Relaxed structures from a DFT study of an adlayer of atomic H on Al-terminated Al3Ta(110)

They can include metastable forms and reference structures, such as a clean host or a free molecule. Learned potentials proposed many of the starting structures, and made any amorphous part.

A slab (Al66H30Ta18), relaxed in rev-vdW-DF2 with the first 48 atoms held:
114
Lattice="10.8783 0 0 -2.7196 12.8247 0 0 0 25" pbc="T T F"
Al 1.36 2.138 6
Al 4.079 2.138 6
Al 6.799 2.138 6
Al 9.518 2.138 6
Al -1.36 6.412 6
Al 1.36 6.412 6
Al 4.079 6.412 6
Al 6.799 6.412 6
Al -1.36 10.687 6
Al 1.36 10.687 6
Al 4.079 10.687 6
Al 6.799 10.687 6
Al 0 0 7.36
Ta 2.72 0 7.36
Al 5.439 0 7.36
Ta 8.159 0 7.36
Ta 0 4.275 7.36
Al 2.72 4.275 7.36
Ta 5.439 4.275 7.36
Al 8.159 4.275 7.36
Al 0 8.55 7.36
Ta 2.72 8.55 7.36
Al 5.439 8.55 7.36
Ta 8.159 8.55 7.36
Al 1.36 2.138 8.72
Al 4.079 2.138 8.72
Al 6.799 2.138 8.72
Al 9.518 2.138 8.72
Al -1.36 6.412 8.72
Al 1.36 6.412 8.72
Al 4.079 6.412 8.72
Al 6.799 6.412 8.72
Al -1.36 10.687 8.72
Al 1.36 10.687 8.72
Al 4.079 10.687 8.72
Al 6.799 10.687 8.72
Ta 0 0 10.079
Al 2.72 0 10.079
Ta 5.439 0 10.079
Al 8.159 0 10.079
Al 0 4.275 10.079
Ta 2.72 4.275 10.079
Al 5.439 4.275 10.079
Ta 8.159 4.275 10.079
Ta 0 8.55 10.079
Al 2.72 8.55 10.079
Ta 5.439 8.55 10.079
Al 8.159 8.55 10.079
Al 6.808 2.112 11.414
Al 9.536 2.115 11.417
Al -1.351 6.449 11.414
Al 6.8 6.414 11.399
Al 4.076 10.697 11.427
Al 6.809 10.682 11.389
Al 1.369 2.124 11.501
Al 4.109 2.118 11.535
Al 1.378 6.389 11.499
Al -1.351 10.747 11.467
Al 1.367 10.726 11.543
Al 4.1 6.387 11.565
Al 5.453 0.028 12.738
Al 0.096 0.057 12.71
Al 8.16 4.386 12.691
Al 0.054 8.466 12.74
Al 5.478 8.474 12.735
Ta 5.576 4.247 12.826
Ta -0.133 4.277 12.813
Ta 8.173 8.601 12.784
Ta 5.502 12.773 12.777
Ta 2.745 8.572 12.937
Al 2.723 4.265 12.969
Ta 0.027 12.797 13.128
H -1.285 9.094 13.902
H 6.918 12.34 13.926
H 6.96 3.815 14.015
H 4.173 9.14 14.018
Al 9.609 2.064 14.138
H 9.407 3.991 14.058
Al -1.368 6.451 14.122
Al 6.879 6.512 14.114
Al 6.983 1.888 14.2
H 0.523 3.328 14.226
Al 6.857 10.492 14.214
H 2.724 3.161 14.268
H 2.679 5.337 14.322
Al 1.412 10.778 14.328
Al -1.337 10.855 14.336
Al 4.168 10.994 14.267
Al 4.267 2.162 14.416
H 0.212 5.168 14.39
H 3.169 7.456 14.364
H 4.942 4.056 14.542
Al 1.409 6.578 14.522
H 7.991 8.115 14.533
H 7.754 0.059 14.559
H 2.023 9.114 14.559
Al 1.529 1.876 14.741
Al 4.359 5.899 14.674
H 0.996 12.516 14.687
H -0.865 12.677 14.747
H 8.216 5.865 15.111
H -0.336 7.251 15.113
H -0.276 1.346 15.219
H 8.298 2.519 15.196
H 5.874 1.543 15.34
H 5.809 6.99 15.288
H 5.51 10.324 15.331
H -0.006 10.214 15.36
H 8.13 11.087 15.369
H 2.862 11.208 15.378
H 3.906 2.295 15.968
H 1.546 6.48 16.101
H 3.97 5.877 16.213
H 1.519 2.289 16.274

A slab (Al66H30Ta18), relaxed in rev-vdW-DF2 with the first 48 atoms held:
114
Lattice="10.8783 0 0 -2.7196 12.8247 0 0 0 25" pbc="T T F"
Al 1.36 2.138 6
Al 4.079 2.138 6
Al 6.799 2.138 6
Al 9.518 2.138 6
Al -1.36 6.412 6
Al 1.36 6.412 6
Al 4.079 6.412 6
Al 6.799 6.412 6
Al -1.36 10.687 6
Al 1.36 10.687 6
Al 4.079 10.687 6
Al 6.799 10.687 6
Al 0 0 7.36
Ta 2.72 0 7.36
Al 5.439 0 7.36
Ta 8.159 0 7.36
Ta 0 4.275 7.36
Al 2.72 4.275 7.36
Ta 5.439 4.275 7.36
Al 8.159 4.275 7.36
Al 0 8.55 7.36
Ta 2.72 8.55 7.36
Al 5.439 8.55 7.36
Ta 8.159 8.55 7.36
Al 1.36 2.138 8.72
Al 4.079 2.138 8.72
Al 6.799 2.138 8.72
Al 9.518 2.138 8.72
Al -1.36 6.412 8.72
Al 1.36 6.412 8.72
Al 4.079 6.412 8.72
Al 6.799 6.412 8.72
Al -1.36 10.687 8.72
Al 1.36 10.687 8.72
Al 4.079 10.687 8.72
Al 6.799 10.687 8.72
Ta 0 0 10.079
Al 2.72 0 10.079
Ta 5.439 0 10.079
Al 8.159 0 10.079
Al 0 4.275 10.079
Ta 2.72 4.275 10.079
Al 5.439 4.275 10.079
Ta 8.159 4.275 10.079
Ta 0 8.55 10.079
Al 2.72 8.55 10.079
Ta 5.439 8.55 10.079
Al 8.159 8.55 10.079
Al 6.804 2.121 11.407
Al 9.532 2.101 11.41
Al -1.356 6.441 11.416
Al 6.802 6.421 11.408
Al 4.123 10.72 11.378
Al 6.816 10.697 11.388
Al 1.344 2.08 11.534
Al 4.101 2.12 11.537
Al 1.367 6.378 11.506
Al -1.378 10.749 11.47
Al 1.29 10.752 11.476
Al 4.114 6.392 11.564
Al 8.158 4.387 12.698
Al 0.043 8.475 12.748
Ta 5.446 12.782 12.732
Al 5.435 0.041 12.76
Ta -0.135 4.255 12.825
Ta 5.573 4.252 12.828
Al 5.491 8.54 12.763
Ta 8.176 8.601 12.783
H 2.739 10.371 12.773
Al 8.157 12.787 12.765
Al 2.715 4.265 12.957
Ta 2.741 8.568 12.955
Ta 0.01 12.78 13.123
H -1.295 9.112 13.918
H 9.402 3.809 14.022
H 4.156 9.209 14.02
H 6.942 3.893 14.053
Al 9.494 6.444 14.108
Al 6.871 6.529 14.115
Al 6.87 10.685 14.124
Al 9.521 1.912 14.155
Al 6.909 1.95 14.157
H 2.728 3.15 14.247
H 0.615 3.453 14.269
H 2.68 5.325 14.317
Al 4.224 2.17 14.445
H 0.068 5.155 14.421
H 3.117 7.457 14.394
Al 1.347 10.831 14.432
Al -1.371 10.858 14.365
Al 4.252 11.105 14.387
H 4.915 4.072 14.536
Al 1.371 6.51 14.507
H 8.005 8.084 14.524
H 1.977 9.173 14.55
H 5.285 12.823 14.572
Al 1.441 1.913 14.675
Al 4.353 5.911 14.669
H 0.955 12.598 14.722
H -0.925 12.676 14.714
H -0.312 7.279 15.039
H 8.21 5.864 15.112
H 8.22 2.479 15.192
H -0.3 1.436 15.303
H 5.842 1.492 15.3
H 5.793 6.998 15.286
H 5.552 10.361 15.337
H -0.029 10.245 15.443
H 8.119 11.132 15.387
H 2.854 11.207 15.412
H 3.935 2.331 16.005
H 1.509 6.403 16.085
H 1.564 2.275 16.217
H 3.947 5.895 16.204

A slab (Al66H30Ta18), relaxed in rev-vdW-DF2 with the first 48 atoms held:
114
Lattice="10.8783 0 0 -2.7196 12.8247 0 0 0 25" pbc="T T F"
Al 1.36 2.138 6
Al 4.079 2.138 6
Al 6.799 2.138 6
Al 9.518 2.138 6
Al -1.36 6.412 6
Al 1.36 6.412 6
Al 4.079 6.412 6
Al 6.799 6.412 6
Al -1.36 10.687 6
Al 1.36 10.687 6
Al 4.079 10.687 6
Al 6.799 10.687 6
Al 0 0 7.36
Ta 2.72 0 7.36
Al 5.439 0 7.36
Ta 8.159 0 7.36
Ta 0 4.275 7.36
Al 2.72 4.275 7.36
Ta 5.439 4.275 7.36
Al 8.159 4.275 7.36
Al 0 8.55 7.36
Ta 2.72 8.55 7.36
Al 5.439 8.55 7.36
Ta 8.159 8.55 7.36
Al 1.36 2.138 8.72
Al 4.079 2.138 8.72
Al 6.799 2.138 8.72
Al 9.518 2.138 8.72
Al -1.36 6.412 8.72
Al 1.36 6.412 8.72
Al 4.079 6.412 8.72
Al 6.799 6.412 8.72
Al -1.36 10.687 8.72
Al 1.36 10.687 8.72
Al 4.079 10.687 8.72
Al 6.799 10.687 8.72
Ta 0 0 10.079
Al 2.72 0 10.079
Ta 5.439 0 10.079
Al 8.159 0 10.079
Al 0 4.275 10.079
Ta 2.72 4.275 10.079
Al 5.439 4.275 10.079
Ta 8.159 4.275 10.079
Ta 0 8.55 10.079
Al 2.72 8.55 10.079
Ta 5.439 8.55 10.079
Al 8.159 8.55 10.079
Al 6.806 2.126 11.442
Al 9.527 2.126 11.413
Al 6.804 6.423 11.446
Al 9.505 6.39 11.45
Al 4.102 10.68 11.425
Al 6.818 10.681 11.393
Al 1.374 2.128 11.522
Al 1.374 6.377 11.462
Al 4.067 6.398 11.472
Al -1.351 10.743 11.492
Al 1.382 10.732 11.504
Al 4.105 2.102 11.551
Al 0.035 0.086 12.73
Al 0.025 8.348 12.732
Al 5.46 8.524 12.731
Ta -0.043 4.276 12.8
Ta 5.508 4.302 12.842
Al 8.158 4.272 12.797
Ta 8.204 8.59 12.816
Al 2.733 12.815 12.766
Ta 5.459 12.772 12.761
Ta 2.736 8.55 12.891
Al 2.783 4.147 12.996
Ta -0.013 12.81 13.122
H 1.43 5.125 13.573
H 6.855 12.308 13.924
H 2.18 7.166 14.04
H -1.3 9.065 13.997
H 1.279 9.079 13.992
Al 6.89 2.024 14.145
Al 9.502 2.179 14.11
Al -1.198 6.398 14.228
Al 4.242 6.434 14.229
Al 6.975 6.506 14.17
Al 6.776 10.485 14.214
Al 4.062 10.772 14.176
H 0.271 3.32 14.328
Al -1.401 10.842 14.329
H 2.673 3.179 14.422
H 5.409 3.38 14.422
Al 1.334 10.901 14.398
H 7.828 0.33 14.513
Al 4.134 2.031 14.547
H -0.369 4.904 14.493
H 5.67 5.086 14.484
H 3.474 9.019 14.513
H 7.778 8.224 14.559
Al 1.377 1.909 14.659
H -0.952 12.627 14.709
H 0.921 12.675 14.713
H 5.776 1.335 15.142
H 10.48 1.334 15.125
H 5.702 7.132 15.126
H 8.185 2.626 15.182
H 8.288 5.951 15.233
H -0.119 7.212 15.232
H 5.421 10.23 15.309
H -0.047 10.263 15.388
H 2.731 11.127 15.394
H 8.062 11.065 15.366
H 3.582 6.357 15.755
Al 1.825 6.905 15.803
H 3.959 2.295 16.11
H 1.436 2.172 16.228
H 1.374 5.426 16.161
H 1.922 8.231 16.67

A slab (Al66H33Ta18), relaxed in rev-vdW-DF2 with the first 48 atoms held:
117
Lattice="10.8783 0 0 -2.7196 12.8247 0 0 0 25" pbc="T T F"
Al 1.36 2.138 6
Al 4.079 2.138 6
Al 6.799 2.138 6
Al 9.518 2.138 6
Al -1.36 6.412 6
Al 1.36 6.412 6
Al 4.079 6.412 6
Al 6.799 6.412 6
Al -1.36 10.687 6
Al 1.36 10.687 6
Al 4.079 10.687 6
Al 6.799 10.687 6
Al 0 0 7.36
Ta 2.72 0 7.36
Al 5.439 0 7.36
Ta 8.159 0 7.36
Ta 0 4.275 7.36
Al 2.72 4.275 7.36
Ta 5.439 4.275 7.36
Al 8.159 4.275 7.36
Al 0 8.55 7.36
Ta 2.72 8.55 7.36
Al 5.439 8.55 7.36
Ta 8.159 8.55 7.36
Al 1.36 2.138 8.72
Al 4.079 2.138 8.72
Al 6.799 2.138 8.72
Al 9.518 2.138 8.72
Al -1.36 6.412 8.72
Al 1.36 6.412 8.72
Al 4.079 6.412 8.72
Al 6.799 6.412 8.72
Al -1.36 10.687 8.72
Al 1.36 10.687 8.72
Al 4.079 10.687 8.72
Al 6.799 10.687 8.72
Ta 0 0 10.079
Al 2.72 0 10.079
Ta 5.439 0 10.079
Al 8.159 0 10.079
Al 0 4.275 10.079
Ta 2.72 4.275 10.079
Al 5.439 4.275 10.079
Ta 8.159 4.275 10.079
Ta 0 8.55 10.079
Al 2.72 8.55 10.079
Ta 5.439 8.55 10.079
Al 8.159 8.55 10.079
Al 6.829 2.134 11.426
Al 9.535 2.13 11.409
Al 1.339 6.348 11.386
Al -1.363 6.422 11.446
Al 4.09 6.488 11.416
Al 6.835 6.493 11.39
Al -1.351 10.692 11.43
Al 1.371 10.68 11.448
Al 6.804 10.653 11.393
Al 4.093 2.142 11.497
Al 1.387 2.158 11.468
Al 4.023 10.585 11.525
Al 10.849 0.036 12.719
Ta 5.55 4.421 12.738
H 2.968 7.355 12.747
Al 8.173 4.314 12.753
Al 0.36 8.547 12.762
Al 5.392 8.595 12.793
Ta 8.241 8.601 12.832
Ta 2.651 0.017 12.861
Al 5.373 0.007 12.871
Ta -0.002 4.259 12.862
Ta 5.402 12.771 12.889
H 4.491 3.001 13.148
H 4.813 6.029 13.246
Al 2.858 4.208 13.298
H 0.951 5.798 13.272
H 5.041 11.059 13.414
H -1.13 8.85 13.902
H 6.871 12.24 13.921
Ta 2.908 8.835 13.994
Al 7.019 6.514 14.137
Al 9.273 2.184 14.155
Al 6.593 2.299 14.161
H 1.197 3.793 14.199
Al -1.234 6.351 14.193
H 2.839 10.682 14.185
Al -1.468 10.822 14.203
Al 1.074 10.816 14.213
Al 1.021 1.949 14.309
Al 6.891 10.342 14.34
H 5.511 4.24 14.573
H -0.495 4.696 14.592
H 2.802 5.41 14.561
H 7.814 8.402 14.615
H 7.885 0.229 14.677
H -0.011 12.591 14.668
H 3.246 3.163 14.768
H 3.637 7.435 15.033
Al 3.51 1.508 15.136
Al 4.454 5.777 15.089
Al 4.359 11.228 15.129
H 5.442 1.767 15.209
H 7.964 2.714 15.207
H 8.298 5.889 15.188
H 10.376 1.558 15.265
Al 1.468 7.079 15.306
H -0.252 10.331 15.335
H 8.177 11.183 15.338
H 5.956 6.752 15.4
H -0.326 7.111 15.38
H 3.946 9.437 15.378
H 1.976 8.877 15.594
H 5.919 10.529 15.685
H 1.722 1.945 15.784
H 3.74 11.862 16.446
H 3.745 1.012 16.63
H 4.305 5.305 16.596
H 1.596 6.182 16.609

A slab (Al66H33Ta18), relaxed in rev-vdW-DF2 with the first 48 atoms held:
117
Lattice="10.8783 0 0 -2.7196 12.8247 0 0 0 25" pbc="T T F"
Al 1.36 2.138 6
Al 4.079 2.138 6
Al 6.799 2.138 6
Al 9.518 2.138 6
Al -1.36 6.412 6
Al 1.36 6.412 6
Al 4.079 6.412 6
Al 6.799 6.412 6
Al -1.36 10.687 6
Al 1.36 10.687 6
Al 4.079 10.687 6
Al 6.799 10.687 6
Al 0 0 7.36
Ta 2.72 0 7.36
Al 5.439 0 7.36
Ta 8.159 0 7.36
Ta 0 4.275 7.36
Al 2.72 4.275 7.36
Ta 5.439 4.275 7.36
Al 8.159 4.275 7.36
Al 0 8.55 7.36
Ta 2.72 8.55 7.36
Al 5.439 8.55 7.36
Ta 8.159 8.55 7.36
Al 1.36 2.138 8.72
Al 4.079 2.138 8.72
Al 6.799 2.138 8.72
Al 9.518 2.138 8.72
Al -1.36 6.412 8.72
Al 1.36 6.412 8.72
Al 4.079 6.412 8.72
Al 6.799 6.412 8.72
Al -1.36 10.687 8.72
Al 1.36 10.687 8.72
Al 4.079 10.687 8.72
Al 6.799 10.687 8.72
Ta 0 0 10.079
Al 2.72 0 10.079
Ta 5.439 0 10.079
Al 8.159 0 10.079
Al 0 4.275 10.079
Ta 2.72 4.275 10.079
Al 5.439 4.275 10.079
Ta 8.159 4.275 10.079
Ta 0 8.55 10.079
Al 2.72 8.55 10.079
Ta 5.439 8.55 10.079
Al 8.159 8.55 10.079
Al 6.833 2.142 11.437
Al 9.521 2.119 11.424
Al 1.35 6.345 11.405
Al 4.1 6.493 11.449
Al 6.836 6.489 11.395
Al 4.093 10.627 11.446
Al 6.783 10.64 11.442
Al -1.383 10.694 11.437
Al 1.304 10.723 11.39
Al 1.384 2.141 11.468
Al 4.094 2.139 11.473
Al -1.345 6.421 11.456
Al 10.849 0.004 12.726
Al 8.184 4.308 12.737
Ta 5.557 4.396 12.718
H 2.854 9.863 12.672
H 2.971 7.196 12.789
Al 0.372 8.542 12.776
Al 5.384 8.614 12.825
Ta 8.249 8.581 12.824
Ta -0.034 12.795 12.838
Ta 5.398 12.801 12.812
Al 5.372 0.062 12.896
Ta 0.007 4.248 12.886
H 4.438 3.03 13.153
Al 2.847 4.119 13.282
H 4.698 5.906 13.28
H 0.97 5.712 13.496
H -1.121 8.826 13.905
H 4.126 11.976 13.866
H 6.701 12.119 13.964
Al 9.293 2.159 14.145
Al 6.978 6.51 14.121
Ta 2.884 8.598 14.122
Al 6.587 2.337 14.172
Al -1.291 6.331 14.184
Al -1.357 10.789 14.205
Al 1.051 1.883 14.329
H 1.13 3.696 14.265
Al 6.916 10.334 14.346
Al 1.301 10.748 14.336
H 8.159 0.69 14.489
H 5.595 4.132 14.544
H -0.632 4.587 14.58
H 2.87 5.155 14.629
H 7.81 8.447 14.611
H -0.186 12.546 14.631
H 3.255 3.021 14.744
Al 3.539 1.382 15.131
H 7.978 2.799 15.146
Al 4.489 5.637 15.13
H 3.592 7.159 15.096
H 5.482 1.721 15.224
H 8.248 5.851 15.169
Al 1.379 6.697 15.206
Al 4.156 10.699 15.215
H 10.394 1.599 15.289
H 8.232 11.162 15.299
H 5.953 6.68 15.424
H -0.366 7.03 15.378
H -0.153 10.33 15.354
H 1.856 8.452 15.641
H 3.732 9.027 15.685
H 5.903 10.312 15.655
H 1.754 1.813 15.804
H 1.449 5.709 16.447
H 4.008 11.733 16.419
H 3.806 0.819 16.595
H 4.41 5.084 16.615

A slab (Al66H33Ta18), relaxed in rev-vdW-DF2 with the first 48 atoms held:
117
Lattice="10.8783 0 0 -2.7196 12.8247 0 0 0 25" pbc="T T F"
Al 1.36 2.138 6
Al 4.079 2.138 6
Al 6.799 2.138 6
Al 9.518 2.138 6
Al -1.36 6.412 6
Al 1.36 6.412 6
Al 4.079 6.412 6
Al 6.799 6.412 6
Al -1.36 10.687 6
Al 1.36 10.687 6
Al 4.079 10.687 6
Al 6.799 10.687 6
Al 0 0 7.36
Ta 2.72 0 7.36
Al 5.439 0 7.36
Ta 8.159 0 7.36
Ta 0 4.275 7.36
Al 2.72 4.275 7.36
Ta 5.439 4.275 7.36
Al 8.159 4.275 7.36
Al 0 8.55 7.36
Ta 2.72 8.55 7.36
Al 5.439 8.55 7.36
Ta 8.159 8.55 7.36
Al 1.36 2.138 8.72
Al 4.079 2.138 8.72
Al 6.799 2.138 8.72
Al 9.518 2.138 8.72
Al -1.36 6.412 8.72
Al 1.36 6.412 8.72
Al 4.079 6.412 8.72
Al 6.799 6.412 8.72
Al -1.36 10.687 8.72
Al 1.36 10.687 8.72
Al 4.079 10.687 8.72
Al 6.799 10.687 8.72
Ta 0 0 10.079
Al 2.72 0 10.079
Ta 5.439 0 10.079
Al 8.159 0 10.079
Al 0 4.275 10.079
Ta 2.72 4.275 10.079
Al 5.439 4.275 10.079
Ta 8.159 4.275 10.079
Ta 0 8.55 10.079
Al 2.72 8.55 10.079
Ta 5.439 8.55 10.079
Al 8.159 8.55 10.079
Al 1.309 6.345 11.303
Al 6.818 2.131 11.429
Al 9.521 2.178 11.384
Al 4.14 6.41 11.387
Al 9.48 6.433 11.418
Al 6.788 6.462 11.442
Al 4.084 10.622 11.432
Al 6.813 10.655 11.405
Al 1.336 10.75 11.386
Al 1.395 2.218 11.528
Al -1.354 10.669 11.453
Al 4.118 2.166 11.574
Al 0.016 0.221 12.727
Ta 5.561 4.306 12.747
H 2.636 8.191 12.74
Al 0.756 8.556 12.749
Al 8.141 4.351 12.754
Ta 8.162 8.567 12.803
Ta 5.509 12.779 12.815
Ta 2.695 0.043 12.869
Al 5.45 0.011 12.856
Ta -0.092 4.396 12.874
Al 5.185 8.512 12.872
Al 2.818 4.532 13.064
H 5.117 11.095 13.402
H 0.483 6.078 13.502
H -1.075 8.436 13.704
H 6.958 12.314 13.894
H 3.031 10.724 13.981
H -1.449 12.499 14.031
Al 6.88 2.178 14.083
Al 9.463 2.261 14.103
H 2.764 3.252 14.245
H 5.206 5.43 14.168
H 2.723 5.881 14.201
Al 6.86 6.487 14.175
Al 9.481 6.5 14.236
Al 6.884 10.389 14.249
Al -1.429 10.585 14.175
H 5.504 3.551 14.433
H 0.855 4.132 14.399
H 9.865 4.644 14.449
Ta 2.866 8.923 14.399
Al 1.123 10.922 14.355
H 2.888 0.795 14.544
Al 4.166 2.212 14.469
Al 1.27 2.341 14.479
H 7.839 0.259 14.565
H 7.826 8.589 14.608
H 5.745 1.375 14.976
H 10.545 1.523 15.097
Al 1.296 6.727 15.146
H 8.169 2.66 15.199
H 8.156 5.919 15.217
Al 4.282 6.688 15.168
Al 4.41 11.24 15.15
H 8.197 11.159 15.2
H -0.345 10.234 15.361
H 6.019 7.02 15.534
H -0.457 7.099 15.479
H 4.137 9.517 15.617
H 1.829 9.924 15.631
H 6.011 10.65 15.651
H 2.707 7.871 15.897
H 1.562 2.272 16.039
H 4.018 2.413 16.039
H 1.354 5.673 16.329
H 4.085 5.676 16.377
H 3.839 12.09 16.364

A slab (Al66H33Ta18), relaxed in rev-vdW-DF2 with the first 48 atoms held:
117
Lattice="10.8783 0 0 -2.7196 12.8247 0 0 0 25" pbc="T T F"
Al 1.36 2.138 6
Al 4.079 2.138 6
Al 6.799 2.138 6
Al 9.518 2.138 6
Al -1.36 6.412 6
Al 1.36 6.412 6
Al 4.079 6.412 6
Al 6.799 6.412 6
Al -1.36 10.687 6
Al 1.36 10.687 6
Al 4.079 10.687 6
Al 6.799 10.687 6
Al 0 0 7.36
Ta 2.72 0 7.36
Al 5.439 0 7.36
Ta 8.159 0 7.36
Ta 0 4.275 7.36
Al 2.72 4.275 7.36
Ta 5.439 4.275 7.36
Al 8.159 4.275 7.36
Al 0 8.55 7.36
Ta 2.72 8.55 7.36
Al 5.439 8.55 7.36
Ta 8.159 8.55 7.36
Al 1.36 2.138 8.72
Al 4.079 2.138 8.72
Al 6.799 2.138 8.72
Al 9.518 2.138 8.72
Al -1.36 6.412 8.72
Al 1.36 6.412 8.72
Al 4.079 6.412 8.72
Al 6.799 6.412 8.72
Al -1.36 10.687 8.72
Al 1.36 10.687 8.72
Al 4.079 10.687 8.72
Al 6.799 10.687 8.72
Ta 0 0 10.079
Al 2.72 0 10.079
Ta 5.439 0 10.079
Al 8.159 0 10.079
Al 0 4.275 10.079
Ta 2.72 4.275 10.079
Al 5.439 4.275 10.079
Ta 8.159 4.275 10.079
Ta 0 8.55 10.079
Al 2.72 8.55 10.079
Ta 5.439 8.55 10.079
Al 8.159 8.55 10.079
Al 6.838 2.147 11.428
Al 9.517 2.123 11.425
Al 1.344 6.367 11.392
Al 9.517 6.412 11.437
Al 4.092 6.484 11.415
Al 6.833 6.489 11.387
Al 6.777 10.647 11.438
Al -1.359 10.679 11.447
Al 1.36 10.678 11.438
Al 1.377 2.144 11.462
Al 4.089 2.142 11.464
Al 4.064 10.649 11.466
Al 10.855 0.012 12.738
Al 8.167 4.317 12.728
Ta 5.545 4.41 12.724
H 2.927 7.312 12.749
Ta 8.132 0.004 12.802
Al 0.363 8.558 12.778
Ta 8.208 8.562 12.825
Al 5.281 8.663 12.819
Ta 2.678 0.02 12.851
Al 5.386 0.059 12.882
Ta -0.005 4.259 12.876
H 4.543 2.943 13.12
Al 2.874 4.115 13.248
H 4.787 5.992 13.218
H 0.843 5.815 13.431
H -1.139 8.438 13.888
H 4.125 12.12 13.9
H 6.691 12.17 13.978
Al 9.305 2.194 14.144
Al 6.986 6.496 14.13
Al 6.608 2.367 14.183
H 1.187 3.743 14.204
Al -1.31 6.319 14.204
Ta 2.801 8.58 14.23
Al -1.408 10.761 14.168
Al 1.255 10.777 14.193
Al 1.033 1.909 14.317
Al 6.884 10.36 14.307
H 8.15 0.747 14.468
H 2.819 5.381 14.488
H 5.534 4.156 14.55
H -0.659 4.514 14.572
H 7.773 8.594 14.619
H 0.009 12.516 14.646
H 4.14 7.379 14.721
H 3.258 3.135 14.752
Al 3.508 1.47 15.129
Al 4.499 5.712 15.083
Al 4.178 10.69 15.099
H 5.521 1.704 15.211
H 8 2.838 15.152
H 8.247 5.818 15.182
Al 1.351 6.388 15.162
H 8.167 11.194 15.239
H 10.396 1.605 15.289
H -0.276 10.276 15.279
H -0.344 6.941 15.405
H 1.72 9.549 15.375
H 6.031 6.608 15.484
H 5.866 10.328 15.623
H 1.752 1.908 15.788
H 2.249 7.799 15.783
H 3.678 9.071 15.758
H 3.889 11.737 16.271
H 1.297 5.376 16.386
H 3.81 1.001 16.618
H 4.227 5.226 16.566
